Relaxed surfaces of CdZnS2 (P-4m2)

Miller indices refer to the conventional cell with roughly a = 4.0 Å, c = 5.7 Å. A slab's termination, or an adsorbate's site, needn't be the most stable one. Unless it was free, the lattice is the bulk crystal's, which may come from another functional.

A (100) slab (4 Cd, 8 S and 4 Zn atoms), relaxed in r2SCAN with the first 8 atoms held:
16
Lattice="3.9553 0 0 0 5.705 0 0 0 28.2236" pbc="T T F"
Cd 0 0 11.145
S 1.978 1.574 11.145
Zn 1.978 2.852 13.123
S 0 4.131 13.123
Cd 0 0 15.101
S 1.978 1.574 15.101
Zn 1.978 2.852 17.078
S 0 4.131 17.078
S 1.978 1.685 7.102
Cd 0 0.343 7.605
Zn 1.978 2.825 9.113
S 0 4.123 9.159
S 1.978 1.507 19.004
Cd 0 5.629 19.172
Zn 1.978 3.17 20.58
S 0 4.125 21.198

A (112) slab (7 Cd, 14 S and 7 Zn atoms), relaxed in r2SCAN:
28
Lattice="5.5937 0 0 0 7.9897 0 0 0 26.5696" pbc="T T F"
S 4.31 1.967 7.082
S 4.059 6.217 7.257
Cd 5.289 4.137 7.682
Zn 5.279 0.054 7.785
S 1.461 0.014 9.222
Cd 2.88 2.113 9.153
Zn 2.86 6.104 9.239
S 1.479 4.21 9.415
S 4.259 6.044 11.17
Cd 0.048 0.175 11.329
Zn 0.059 4.14 11.308
S 4.225 2.265 11.356
S 1.471 4.086 13.176
Zn 2.872 2.194 13.285
Cd 2.876 6.189 13.285
S 1.471 0.302 13.393
S 4.225 2.123 15.213
Cd 0.048 4.214 15.24
Zn 0.059 0.248 15.262
S 4.259 6.334 15.4
S 1.479 0.178 17.155
S 1.461 4.374 17.347
Zn 2.86 6.274 17.33
Cd 2.88 2.275 17.417
Zn 5.279 4.334 18.785
Cd 5.289 0.251 18.888
S 4.059 6.161 19.313
S 4.31 2.421 19.488

A (001) slab (6 Cd, 12 S and 6 Zn atoms), relaxed in r2SCAN:
24
Lattice="5.5937 0 0 0 5.5937 0 0 0 31.4949" pbc="T T F"
Zn 2.797 0 8.253
S 4.297 1.5 8.417
S 1.297 4.094 8.417
Cd 0 0 10.034
Cd 2.797 2.797 10.034
S 1.403 1.394 11.616
S 4.191 4.199 11.616
Zn 2.797 0 12.9
Zn 0 2.797 12.888
S 4.197 1.4 14.173
S 1.396 4.193 14.173
Cd 0 0 15.747
Cd 2.797 2.797 15.747
S 1.4 1.396 17.322
S 4.193 4.197 17.322
Zn 2.797 0 18.607
Zn 0 2.797 18.595
S 4.199 1.403 19.879
S 1.394 4.191 19.879
Cd 0 0 21.461
Cd 2.797 2.797 21.461
S 1.5 1.297 23.078
S 4.094 4.297 23.078
Zn 0 2.797 23.242

A (210) slab (7 Cd, 14 S and 7 Zn atoms), relaxed in r2SCAN with the first 12 atoms held:
28
Lattice="5.705 0 0 0 8.8444 0 0 0 27.6466" pbc="T T F"
S 1.574 0 11.612
Zn 2.852 4.422 11.612
S 4.131 2.653 12.497
Cd 0 7.076 12.497
Zn 2.852 0.884 13.381
S 1.574 5.307 13.381
Cd 0 3.538 14.266
S 4.131 7.96 14.266
S 1.574 1.769 15.15
Zn 2.852 6.191 15.15
Cd 0 0 16.034
S 4.131 4.422 16.034
S 1.839 7.048 7.966
Cd 0.098 8.584 8.142
S 4.053 1.049 8.918
Cd 0.469 5.464 9.351
S 1.724 3.471 9.826
Zn 2.941 8.06 9.852
Cd 0.016 1.887 10.713
S 4.178 6.195 10.661
Zn 2.878 2.539 16.923
S 1.581 7.041 16.919
Cd 0.055 5.18 17.825
S 4.308 1.006 17.896
Zn 3.302 7.897 18.185
S 1.497 3.303 18.716
Zn 2.905 4.822 19.223
S 4.304 6.398 19.614
